Relaxed surfaces of Sc5CN4 (I4/m)

Miller indices refer to the conventional cell with roughly a = 7.2 Å, c = 4.5 Å. A slab's termination, or an adsorbate's site, needn't be the most stable one. Unless it was free, the lattice is the bulk crystal's, which may come from another functional.

A (310) slab (5 C, 20 N and 25 Sc atoms), relaxed in r2SCAN:
50
Lattice="4.5081 0 0 2.2541 11.3655 0 0 0 24.0726" pbc="T T F"
C 2.254 2.277 7.447
Sc 4.508 2.27 7.506
Sc 2.254 4.622 7.54
Sc 2.254 9.075 7.516
N 4.508 9.081 7.543
N 2.254 11.362 7.538
N 4.508 4.562 7.552
N 2.254 6.811 7.551
Sc 4.508 6.841 7.597
Sc 4.508 11.29 7.561
N 2.254 0.003 9.747
Sc 4.508 0.04 9.746
N 4.508 2.267 9.731
Sc 4.508 4.528 9.732
N 2.254 4.554 9.74
Sc 2.254 2.285 9.795
Sc 2.254 6.787 9.793
N 4.508 6.826 9.751
C 2.254 9.088 9.755
Sc 4.508 9.089 9.785
N 4.508 0.01 12.032
Sc 4.508 2.24 12.041
N 2.254 2.276 12.011
Sc 2.254 4.546 12.036
C 4.508 4.546 12.036
Sc 4.508 6.853 12.032
N 4.508 9.083 12.04
Sc 4.508 11.351 12.002
N 2.254 6.816 12.062
Sc 2.254 9.107 12.071
C 2.254 0.004 14.317
Sc 4.508 0.003 14.287
Sc 2.254 2.306 14.279
N 4.508 2.267 14.322
N 2.254 4.539 14.333
Sc 4.508 4.564 14.34
Sc 2.254 6.807 14.277
N 4.508 6.826 14.342
N 2.254 9.09 14.325
Sc 4.508 9.052 14.326
N 4.508 0.011 16.529
N 2.254 2.282 16.521
Sc 4.508 2.251 16.475
Sc 2.254 4.471 16.532
N 4.508 4.53 16.521
N 4.508 9.096 16.534
Sc 2.254 9.168 16.511
Sc 2.254 0.018 16.557
C 2.254 6.816 16.626
Sc 4.508 6.822 16.566
